Relaxed surfaces of B2Pt13Ag2Au3 (P31m)

Miller indices refer to the conventional cell with roughly a = 4.9 Å, c = 14.7 Å. A slab's termination, or an adsorbate's site, needn't be the most stable one. Unless it was free, the lattice is the bulk crystal's, which may come from another functional.

A (0001) slab (2 Ag, 3 Au, 2 B and 13 Pt atoms), relaxed in RPBE with the first 11 atoms held:
20
Lattice="4.9324 0 0 -2.4662 4.2715 0 0 0 26.8709" pbc="T T F"
Pt 3.307 0 5.987
Pt 0.813 1.408 5.987
Pt -1.653 2.864 5.987
Pt 1.632 0 8.383
Pt -0.816 1.413 8.383
Pt 1.65 2.858 8.383
B 2.466 1.424 9.791
B 0 2.848 9.791
Pt 1.646 0 11.227
Pt -0.823 1.426 11.227
Pt 1.643 2.846 11.227
Pt 3.302 0 13.616
Pt 0.815 1.412 13.616
Pt -1.651 2.86 13.616
Pt 0 0 15.923
Ag 2.466 1.424 16.001
Ag 0 2.848 16.001
Au 1.63 0 18.451
Au -0.815 1.412 18.451
Au 1.651 2.86 18.451

A (0001) slab with C added as an adsorbate (6 Ag, 9 Au, 6 B, 1 C and 39 Pt atoms), relaxed in RPBE with the first 27 atoms held:
61
Lattice="0 8.5431 0 -7.3985 4.2715 0 0 0 26.8709" pbc="T T F"
Au -0.815 1.412 5.909
Au -3.281 2.859 5.909
Au -5.768 4.272 5.909
Au -0.836 4.272 5.909
Au -3.281 5.684 5.909
Au -5.748 7.131 5.909
Au -0.815 7.131 5.909
Au -3.302 8.543 5.909
Au -5.748 9.955 5.909
Pt 0 0 8.437
Ag -2.466 1.424 8.366
Ag -4.932 2.848 8.366
Ag 0 2.848 8.366
Pt -2.466 4.272 8.437
Ag -4.932 5.695 8.366
Ag 0 5.695 8.366
Ag -2.466 7.119 8.366
Pt -4.932 8.543 8.437
Pt -1.652 2.862 10.748
Pt -4.094 4.272 10.748
Pt -6.585 5.681 10.748
Pt -1.652 5.681 10.748
Pt -4.119 7.134 10.748
Pt -6.56 8.543 10.748
Pt -1.628 8.543 10.748
Pt -4.119 9.953 10.748
Pt -6.585 11.405 10.748
Pt -0.824 1.427 13.142
Pt -3.29 2.845 13.14
Pt -5.75 4.272 13.142
Pt -0.819 4.272 13.14
Pt -3.29 5.698 13.14
Pt -5.757 7.115 13.144
Pt -0.824 7.116 13.142
Pt -3.283 8.543 13.144
Pt -5.757 9.971 13.144
B -4.939 5.693 14.577
B -7.397 7.112 14.577
B -2.461 7.124 14.577
B -7.397 9.974 14.577
B -2.461 9.962 14.577
B -4.939 11.393 14.577
Pt -0.822 1.424 16.015
Pt -3.282 2.859 15.978
Pt -5.755 4.272 16.015
Pt -0.835 4.272 15.978
Pt -3.282 5.684 15.978
Pt -5.752 7.124 16.006
Pt -0.822 7.119 16.015
Pt -3.294 8.543 16.006
Pt -5.752 9.962 16.006
Pt -1.667 2.888 18.371
Pt -4.064 4.272 18.371
Pt -1.667 5.656 18.371
Pt -4.109 7.117 18.386
Pt -6.579 8.543 18.386
Pt -4.109 9.969 18.386
Pt -6.496 5.836 18.503
Pt -1.806 8.543 18.503
Pt -6.496 11.251 18.503
C 0 0 19.05

A (0001) slab with C added as an adsorbate (6 Ag, 9 Au, 6 B, 1 C and 39 Pt atoms), relaxed in RPBE with the first 27 atoms held:
61
Lattice="0 8.5431 0 -7.3985 4.2715 0 0 0 26.8709" pbc="T T F"
Au -0.815 1.412 5.909
Au -3.281 2.859 5.909
Au -5.768 4.272 5.909
Au -0.836 4.272 5.909
Au -3.281 5.684 5.909
Au -5.748 7.131 5.909
Au -0.815 7.131 5.909
Au -3.302 8.543 5.909
Au -5.748 9.955 5.909
Pt 0 0 8.437
Ag -2.466 1.424 8.366
Ag -4.932 2.848 8.366
Ag 0 2.848 8.366
Pt -2.466 4.272 8.437
Ag -4.932 5.695 8.366
Ag 0 5.695 8.366
Ag -2.466 7.119 8.366
Pt -4.932 8.543 8.437
Pt -1.652 2.862 10.748
Pt -4.094 4.272 10.748
Pt -6.585 5.681 10.748
Pt -1.652 5.681 10.748
Pt -4.119 7.134 10.748
Pt -6.56 8.543 10.748
Pt -1.628 8.543 10.748
Pt -4.119 9.953 10.748
Pt -6.585 11.405 10.748
Pt -0.832 1.441 13.127
Pt -3.291 2.851 13.15
Pt -5.755 4.275 13.143
Pt -0.824 4.275 13.15
Pt -3.296 5.709 13.137
Pt -5.766 7.115 13.144
Pt -0.825 7.121 13.143
Pt -3.279 8.551 13.144
Pt -5.756 9.969 13.137
B -2.449 1.433 14.591
B -0.016 2.837 14.591
B -4.929 2.857 14.571
B -4.945 5.698 14.578
B -0.009 5.697 14.571
B -2.462 7.131 14.578
Pt -0.82 1.42 16.016
Pt -3.287 2.854 16.008
Pt -5.77 4.269 16.002
Pt -0.828 4.274 16.008
Pt -3.286 5.692 15.975
Pt -5.757 7.135 15.997
Pt -0.812 7.132 16.002
Pt -3.3 8.553 15.997
Pt -5.753 9.965 15.969
Pt -4.129 4.298 18.368
Pt -1.657 5.725 18.368
Pt -4.144 7.178 18.375
Pt -6.566 8.614 18.389
Pt -4.177 9.994 18.389
Pt -6.579 11.396 18.395
Pt -6.412 5.723 18.523
Pt -1.75 8.414 18.523
Pt -1.766 3.059 18.57
C -0.845 1.464 18.952

A (0001) slab with CH3 added as an adsorbate (6 Ag, 9 Au, 6 B, 1 C, 3 H and 39 Pt atoms), relaxed in RPBE with the first 27 atoms held:
64
Lattice="0 8.5431 0 -7.3985 4.2715 0 0 0 26.8709" pbc="T T F"
Au -0.815 1.412 5.909
Au -3.281 2.859 5.909
Au -5.768 4.272 5.909
Au -0.836 4.272 5.909
Au -3.281 5.684 5.909
Au -5.748 7.131 5.909
Au -0.815 7.131 5.909
Au -3.302 8.543 5.909
Au -5.748 9.955 5.909
Pt 0 0 8.437
Ag -2.466 1.424 8.366
Ag -4.932 2.848 8.366
Ag 0 2.848 8.366
Pt -2.466 4.272 8.437
Ag -4.932 5.695 8.366
Ag 0 5.695 8.366
Ag -2.466 7.119 8.366
Pt -4.932 8.543 8.437
Pt -1.652 2.862 10.748
Pt -4.094 4.272 10.748
Pt -6.585 5.681 10.748
Pt -1.652 5.681 10.748
Pt -4.119 7.134 10.748
Pt -6.56 8.543 10.748
Pt -1.628 8.543 10.748
Pt -4.119 9.953 10.748
Pt -6.585 11.405 10.748
Pt -0.827 1.427 13.148
Pt -3.288 2.849 13.13
Pt -5.749 4.269 13.148
Pt -0.816 4.27 13.144
Pt -3.293 5.7 13.144
Pt -5.764 7.103 13.144
Pt -0.823 7.118 13.137
Pt -3.29 8.541 13.137
Pt -5.755 9.965 13.137
B -2.47 1.43 14.567
B -4.925 2.848 14.567
B -4.94 5.696 14.596
B -7.395 7.113 14.596
B -2.462 7.124 14.574
B -7.397 9.973 14.574
Pt -0.824 1.425 16.022
Pt -3.274 2.872 15.975
Pt -5.752 4.27 16.022
Pt -0.822 4.282 15.989
Pt -3.279 5.7 15.989
Pt -5.747 7.133 16.027
Pt -0.808 7.144 15.984
Pt -3.291 8.557 15.982
Pt -5.741 9.972 15.982
Pt -1.646 2.896 18.367
Pt -4.068 4.294 18.367
Pt -1.634 5.713 18.371
Pt -4.087 7.173 18.375
Pt -6.541 8.59 18.375
Pt -1.622 8.56 18.368
Pt -4.098 9.988 18.372
Pt -6.573 11.418 18.368
Pt -6.545 5.75 18.57
C -6.594 5.665 20.648
H -0.243 1.383 20.97
H -6.079 4.753 20.97
H -6.077 6.56 21.015

A (0001) slab with CH3 added as an adsorbate (6 Ag, 9 Au, 6 B, 1 C, 3 H and 39 Pt atoms), relaxed in RPBE with the first 27 atoms held:
64
Lattice="0 8.5431 0 -7.3985 4.2715 0 0 0 26.8709" pbc="T T F"
Au -0.815 1.412 5.909
Au -3.281 2.859 5.909
Au -5.768 4.272 5.909
Au -0.836 4.272 5.909
Au -3.281 5.684 5.909
Au -5.748 7.131 5.909
Au -0.815 7.131 5.909
Au -3.302 8.543 5.909
Au -5.748 9.955 5.909
Pt 0 0 8.437
Ag -2.466 1.424 8.366
Ag -4.932 2.848 8.366
Ag 0 2.848 8.366
Pt -2.466 4.272 8.437
Ag -4.932 5.695 8.366
Ag 0 5.695 8.366
Ag -2.466 7.119 8.366
Pt -4.932 8.543 8.437
Pt -1.652 2.862 10.748
Pt -4.094 4.272 10.748
Pt -6.585 5.681 10.748
Pt -1.652 5.681 10.748
Pt -4.119 7.134 10.748
Pt -6.56 8.543 10.748
Pt -1.628 8.543 10.748
Pt -4.119 9.953 10.748
Pt -6.585 11.405 10.748
Pt -0.826 1.427 13.15
Pt -3.29 2.844 13.15
Pt -5.75 4.27 13.15
Pt -0.818 4.27 13.137
Pt -3.292 5.698 13.137
Pt -5.759 7.112 13.141
Pt -0.822 7.119 13.131
Pt -3.286 8.545 13.136
Pt -5.754 9.97 13.136
B -2.462 1.426 14.588
B -0.01 2.843 14.585
B -4.932 2.852 14.588
B -4.931 5.685 14.585
B -0.002 5.695 14.569
B -2.465 7.118 14.569
Pt -0.831 1.437 16.035
Pt -3.286 2.851 16.012
Pt -5.739 4.271 16.035
Pt -0.833 4.278 15.99
Pt -3.277 5.689 15.99
Pt -5.754 7.119 15.98
Pt -0.809 7.142 15.965
Pt -3.301 8.537 15.975
Pt -5.754 9.953 15.975
Pt -1.637 5.708 18.333
Pt -4.176 9.853 18.35
Pt -1.697 2.798 18.445
Pt -4.126 4.201 18.445
Pt -6.604 5.647 18.394
Pt -4.151 7.084 18.367
Pt -6.586 8.491 18.367
Pt -1.651 8.491 18.379
Pt -6.618 11.358 18.379
C -2.823 3.653 20.286
H -2.34 2.732 20.663
H -3.862 3.611 20.663
H -2.311 4.541 20.661
